Relaxed structures: R-3m NaN3(01-12) on Pnma CaSnO3(010)

3 cells of NaN3(01-12) on 2 of CaSnO3(010), with [01-1-1] along [100]; the film is strained by +3.7% and +3.4% in the plane and −2.6% along its normal. The learned potential PET-MAD placed the film on the substrate, for up to three pairs of terminations. DFT then relaxed up to 6 Å on each side of the interface, with the rest of the substrate held and the rest of the film rigid, and the same atoms of each slab alone.

The interface (20 Ca, 63 N, 21 Na, 60 O and 20 Sn atoms), relaxed in r2SCAN+rVV10:
184
Lattice="0 5.6828 0 -11.0202 0 0 0 0 50.4" pbc="T T F"
O -7.794 2.615 6.628
O -2.284 2.615 6.628
O -5.982 5.455 6.629
O -0.472 5.455 6.629
Ca -8.137 0.353 6.817
Ca -2.627 0.353 6.817
Ca -5.636 3.196 6.817
Ca -0.126 3.196 6.817
O -9.982 1.751 8.193
O -4.472 1.751 8.193
O -9.302 4.591 8.194
O -3.792 4.591 8.194
Sn -11.002 0.011 8.585
Sn -5.492 0.011 8.585
Sn -8.282 2.852 8.585
Sn -2.772 2.852 8.585
O -7.216 1.102 9.006
O -1.706 1.102 9.006
O -6.557 3.944 9.006
O -1.047 3.944 9.006
O -10.449 0.222 10.56
O -4.939 0.222 10.56
Ca -5.581 2.531 10.573
Ca -0.071 2.531 10.573
O -8.836 3.063 10.56
O -3.326 3.063 10.56
Ca -8.195 5.372 10.573
Ca -2.684 5.372 10.573
O -7.179 1.141 12.102
O -1.668 1.141 12.102
O -6.597 3.982 12.102
O -1.087 3.982 12.102
Sn -5.51 0 12.528
Sn 0 0 12.528
Sn -8.265 2.841 12.528
Sn -2.755 2.841 12.528
O -9.934 1.7 12.953
O -4.423 1.7 12.953
O -9.352 4.542 12.953
O -3.842 4.542 12.953
Ca -8.342 0.306 14.499
Ca -2.832 0.306 14.499
O -7.695 2.624 14.499
O -2.185 2.624 14.499
Ca -10.943 3.147 14.499
Ca -5.433 3.147 14.499
O -6.08 5.465 14.499
O -0.57 5.465 14.499
O -9.934 1.7 16.045
O -4.423 1.7 16.045
O -9.352 4.542 16.045
O -3.842 4.542 16.045
Sn -5.51 0 16.47
Sn 0 0 16.47
Sn -8.265 2.841 16.47
Sn -2.755 2.841 16.47
O -7.179 1.141 16.896
O -1.668 1.141 16.896
O -6.597 3.982 16.896
O -1.087 3.982 16.896
O -10.45 0.218 18.442
O -4.94 0.218 18.442
Ca -5.588 2.535 18.442
Ca -0.077 2.535 18.442
O -8.835 3.059 18.442
O -3.325 3.059 18.442
Ca -8.188 5.377 18.442
Ca -2.678 5.377 18.442
O -1.669 1.137 19.978
O -7.16 1.158 19.973
O -6.612 3.99 19.964
O -1.101 3.995 19.95
Sn -8.269 2.836 20.404
Sn -2.754 2.837 20.396
Sn -5.511 5.674 20.404
Sn -0.007 5.674 20.412
O -9.938 1.685 20.832
O -4.408 1.688 20.866
O -9.373 4.533 20.874
O -3.851 4.518 20.862
O -2.096 2.638 22.331
Ca -2.874 0.29 22.399
O -7.769 2.686 22.378
Ca -10.841 3.14 22.387
Ca -5.487 3.12 22.44
O -6.07 5.447 22.356
O -0.607 5.42 22.392
Ca -8.364 0.284 22.509
O -9.909 1.633 23.936
O -4.35 1.647 23.886
O -3.894 4.483 24.031
O -9.526 4.432 24.068
Sn -2.692 2.845 24.221
Sn -5.587 0.039 24.321
Sn -0.097 0.052 24.341
Sn -8.228 2.856 24.385
O -7.247 1.103 24.556
O -1.821 1.086 24.675
O -6.583 3.984 24.744
O -1.204 4.008 24.965
Na -2.735 5.31 26.18
N -5.003 0.261 26.517
N -10.876 0.247 26.607
N -8.591 2.675 26.655
Na -10.732 3.625 26.702
N -5.056 1.378 26.931
N -8.317 1.567 27.049
Na -6.71 4.264 27.039
N -0.527 1.074 27.119
N -5.088 2.454 27.34
N -8.064 0.529 27.452
N -1.195 1.892 27.602
N -2.853 4.637 29.123
N -10.333 4.37 29.391
N -2.946 0.016 29.618
N -6.622 4.461 29.554
Na -4.765 2.84 29.743
N -10.292 5.499 29.712
Na -8.485 2.723 29.772
Na -1.196 2.795 29.784
N -6.617 5.601 29.839
N -10.256 0.949 30.029
N -6.615 1.06 30.11
N -3.04 1.084 30.105
N -8.479 3.127 32.162
N -4.805 3.127 32.162
N -1.132 3.127 32.162
Na -10.316 1.401 32.548
Na -6.642 1.401 32.548
Na -2.969 1.401 32.548
N -8.479 4.243 32.549
N -4.805 4.243 32.549
N -1.132 4.243 32.549
N -8.479 5.358 32.935
N -4.805 5.358 32.935
N -1.132 5.358 32.935
N -10.315 1.935 34.941
N -6.642 1.935 34.941
N -2.968 1.935 34.941
Na -8.479 0.209 35.327
Na -4.805 0.209 35.327
Na -1.132 0.209 35.327
N -10.315 3.05 35.327
N -6.642 3.05 35.327
N -2.968 3.05 35.327
N -10.316 4.166 35.714
N -6.642 4.166 35.714
N -2.969 4.166 35.714
N -8.479 0.743 37.719
N -4.805 0.743 37.719
N -1.132 0.743 37.719
N -8.479 1.858 38.106
N -4.805 1.858 38.106
N -1.132 1.858 38.106
Na -10.316 4.699 38.105
Na -6.642 4.699 38.105
Na -2.969 4.699 38.105
N -8.479 2.974 38.492
N -4.805 2.974 38.492
N -1.132 2.974 38.492
N -10.313 5.044 40.596
N -6.64 5.044 40.596
N -2.967 5.044 40.596
N -10.319 0.504 40.863
N -6.646 0.504 40.863
N -2.973 0.504 40.863
Na -8.484 3.348 40.916
Na -4.81 3.348 40.916
Na -1.137 3.348 40.916
N -10.326 1.646 41.125
N -6.652 1.646 41.125
N -2.979 1.646 41.125
N -8.487 3.588 43.443
N -4.814 3.588 43.443
N -1.141 3.588 43.443
Na -10.33 1.9 43.585
Na -6.656 1.9 43.585
Na -2.983 1.9 43.585
N -8.491 4.756 43.613
N -4.818 4.756 43.613
N -1.145 4.756 43.613
N -8.497 0.23 43.774
N -4.824 0.23 43.774
N -1.15 0.23 43.774

The strained slab of R-3m NaN3(01-12) alone (63 N and 21 Na atoms), relaxed in r2SCAN+rVV10:
84
Lattice="0 5.6828 0 -11.0202 0 0 0 0 30.24" pbc="T T F"
N -8.508 0.249 6.704
N -4.834 0.249 6.704
N -1.161 0.249 6.705
N -8.509 1.409 6.846
N -4.836 1.409 6.845
N -1.163 1.41 6.846
Na -10.346 4.266 6.88
Na -6.673 4.266 6.879
Na -3 4.266 6.88
N -8.512 2.581 6.993
N -4.838 2.58 6.993
N -1.165 2.581 6.993
N -10.347 4.506 9.325
N -6.674 4.505 9.324
N -3.001 4.506 9.325
Na -8.513 2.81 9.527
Na -4.84 2.81 9.527
Na -1.166 2.81 9.527
N -10.35 5.652 9.574
N -6.676 5.652 9.574
N -3.003 5.652 9.574
N -10.352 1.118 9.823
N -6.679 1.118 9.823
N -3.005 1.118 9.823
N -8.512 3.173 11.94
N -4.839 3.173 11.94
N -1.166 3.173 11.94
Na -10.35 1.447 12.326
Na -6.676 1.447 12.326
Na -3.003 1.447 12.326
N -8.512 4.288 12.326
N -4.839 4.288 12.326
N -1.166 4.288 12.326
N -8.513 5.404 12.712
N -4.839 5.404 12.712
N -1.166 5.404 12.712
N -10.349 1.98 14.718
N -6.676 1.98 14.718
N -3.002 1.98 14.718
Na -8.513 0.254 15.104
Na -4.839 0.254 15.104
Na -1.166 0.254 15.104
N -10.349 3.096 15.105
N -6.676 3.096 15.105
N -3.002 3.096 15.105
N -10.35 4.211 15.491
N -6.676 4.211 15.491
N -3.003 4.211 15.491
N -8.512 0.788 17.497
N -4.839 0.788 17.497
N -1.166 0.788 17.497
N -8.512 1.903 17.883
N -4.839 1.903 17.883
N -1.166 1.903 17.883
Na -10.35 4.745 17.883
Na -6.676 4.745 17.883
Na -3.003 4.745 17.883
N -8.513 3.019 18.27
N -4.839 3.019 18.27
N -1.166 3.019 18.27
N -10.347 5.089 20.373
N -6.674 5.089 20.373
N -3.001 5.089 20.373
N -10.353 0.55 20.64
N -6.68 0.55 20.64
N -3.006 0.55 20.64
Na -8.518 3.393 20.694
Na -4.844 3.393 20.694
Na -1.171 3.393 20.694
N -10.36 1.691 20.902
N -6.686 1.691 20.902
N -3.013 1.691 20.902
N -8.521 3.634 23.221
N -4.848 3.634 23.221
N -1.175 3.634 23.221
Na -10.364 1.945 23.362
Na -6.69 1.945 23.362
Na -3.017 1.945 23.362
N -8.525 4.801 23.39
N -4.852 4.801 23.39
N -1.179 4.801 23.39
N -8.531 0.275 23.552
N -4.857 0.275 23.552
N -1.184 0.275 23.552

The interface (20 Ca, 63 N, 21 Na, 60 O and 20 Sn atoms), relaxed in r2SCAN+rVV10:
184
Lattice="0 5.6828 0 -11.0202 0 0 0 0 50.4" pbc="T T F"
O -7.252 1.106 6.522
O -1.742 1.106 6.522
O -6.525 3.949 6.521
O -1.015 3.949 6.521
Sn -5.601 0.029 6.933
Sn -0.091 0.029 6.933
Sn -8.173 2.871 6.932
Sn -2.663 2.871 6.932
O -9.847 1.613 7.27
O -4.337 1.613 7.27
O -9.438 4.454 7.271
O -3.928 4.454 7.271
Ca -8.367 0.288 8.803
Ca -2.856 0.288 8.803
Ca -10.919 3.129 8.804
Ca -5.409 3.129 8.804
O -7.688 2.624 8.886
O -2.178 2.624 8.886
O -6.087 5.465 8.887
O -0.577 5.465 8.887
O -9.93 1.69 10.39
O -4.42 1.69 10.39
O -9.357 4.531 10.391
O -3.847 4.531 10.391
Sn -8.265 2.835 10.844
Sn -2.755 2.835 10.844
Sn -5.51 5.676 10.845
Sn 0 5.676 10.845
O -7.179 1.141 11.268
O -1.668 1.141 11.268
O -6.597 3.982 11.268
O -1.087 3.982 11.268
O -10.45 0.218 12.814
O -4.94 0.218 12.814
Ca -5.588 2.535 12.814
Ca -0.077 2.535 12.814
O -8.835 3.059 12.814
O -3.325 3.059 12.814
Ca -8.188 5.377 12.814
Ca -2.678 5.377 12.814
O -7.179 1.141 14.36
O -1.668 1.141 14.36
O -6.597 3.982 14.36
O -1.087 3.982 14.36
Sn -5.51 0 14.785
Sn 0 0 14.785
Sn -8.265 2.841 14.785
Sn -2.755 2.841 14.785
O -9.934 1.7 15.211
O -4.423 1.7 15.211
O -9.352 4.542 15.211
O -3.842 4.542 15.211
Ca -8.342 0.306 16.757
Ca -2.832 0.306 16.757
O -7.695 2.624 16.757
O -2.185 2.624 16.757
Ca -10.943 3.147 16.757
Ca -5.433 3.147 16.757
O -6.08 5.465 16.757
O -0.57 5.465 16.757
O -9.934 1.7 18.302
O -4.423 1.7 18.302
O -9.352 4.542 18.302
O -3.842 4.542 18.302
Sn -5.51 0 18.728
Sn 0 0 18.728
Sn -8.265 2.841 18.728
Sn -2.755 2.841 18.728
O -7.179 1.141 19.153
O -1.668 1.141 19.153
O -6.597 3.982 19.153
O -1.087 3.982 19.153
O -10.454 0.221 20.695
O -4.935 0.227 20.694
Ca -5.577 2.527 20.672
Ca -0.072 2.523 20.675
O -8.834 3.068 20.693
O -3.325 3.068 20.697
Ca -8.192 5.382 20.691
Ca -2.676 5.383 20.69
O -7.181 1.119 22.245
O -6.553 3.959 22.221
O -1.049 3.966 22.201
O -1.687 1.14 22.258
Sn -11.012 0.005 22.685
Sn -5.494 0.004 22.68
Sn -8.27 2.865 22.66
Sn -2.751 2.89 22.675
O -9.949 1.717 23.052
O -4.42 1.72 23.087
O -9.315 4.586 23.085
O -3.793 4.604 23.064
Ca -2.679 0.447 24.427
Ca -5.61 3.147 24.41
Ca -0.059 3.168 24.404
Ca -8.149 0.4 24.471
O -7.776 2.636 24.587
O -2.249 2.7 24.637
O -0.533 5.42 24.632
O -5.989 5.422 24.653
N -4.518 2.806 26.753
Na -2.054 4.139 26.778
N -4.121 1.709 26.859
N -0.013 2.717 26.881
N -3.713 0.604 26.958
Na -5.934 4.895 26.968
N -7.941 0.687 27.141
N -0.166 1.595 27.213
N -7.824 1.862 27.313
Na -9.553 4.548 27.372
N -0.326 0.489 27.538
N -7.698 2.998 27.487
N -2.188 4.248 29.367
N -5.757 4.417 29.481
Na -3.917 0.351 29.736
N -5.756 3.273 29.746
Na -7.648 0.376 29.815
N -2.164 3.14 29.754
N -9.52 4.337 29.787
Na -0.352 0.306 29.893
N -5.76 2.127 30.009
N -9.507 3.177 29.965
N -9.493 2.015 30.141
N -2.137 2.028 30.133
N -7.638 0.024 32.223
N -3.964 0.024 32.223
N -0.291 0.024 32.223
Na -9.475 1.75 32.61
Na -5.801 1.75 32.61
Na -2.128 1.75 32.61
N -7.638 4.592 32.61
N -3.964 4.592 32.61
N -0.291 4.592 32.61
N -7.638 3.476 32.996
N -3.965 3.476 32.996
N -0.291 3.476 32.996
N -9.474 1.217 35.002
N -5.801 1.217 35.002
N -2.128 1.217 35.002
N -9.474 0.101 35.389
N -5.801 0.101 35.389
N -2.127 0.101 35.389
Na -7.638 2.943 35.388
Na -3.965 2.943 35.388
Na -0.291 2.943 35.388
N -9.475 4.669 35.775
N -5.801 4.669 35.775
N -2.128 4.669 35.775
N -7.638 2.409 37.781
N -3.964 2.409 37.781
N -0.291 2.409 37.781
N -7.638 1.294 38.167
N -3.964 1.294 38.167
N -0.291 1.294 38.167
Na -9.475 4.135 38.167
Na -5.801 4.135 38.167
Na -2.128 4.135 38.167
N -7.638 0.178 38.553
N -3.965 0.178 38.553
N -0.291 0.178 38.553
N -9.473 3.791 40.657
N -5.799 3.791 40.657
N -2.126 3.791 40.657
N -9.478 2.647 40.924
N -5.805 2.647 40.924
N -2.132 2.647 40.924
Na -7.643 5.487 40.977
Na -3.97 5.487 40.977
Na -0.296 5.487 40.977
N -9.485 1.506 41.186
N -5.811 1.506 41.186
N -2.138 1.506 41.186
N -7.646 5.246 43.505
N -3.973 5.246 43.505
N -0.3 5.246 43.505
Na -9.489 1.252 43.646
Na -5.815 1.252 43.646
Na -2.142 1.252 43.646
N -7.651 4.079 43.674
N -3.977 4.079 43.674
N -0.304 4.079 43.674
N -7.656 2.922 43.835
N -3.983 2.922 43.835
N -0.309 2.922 43.835
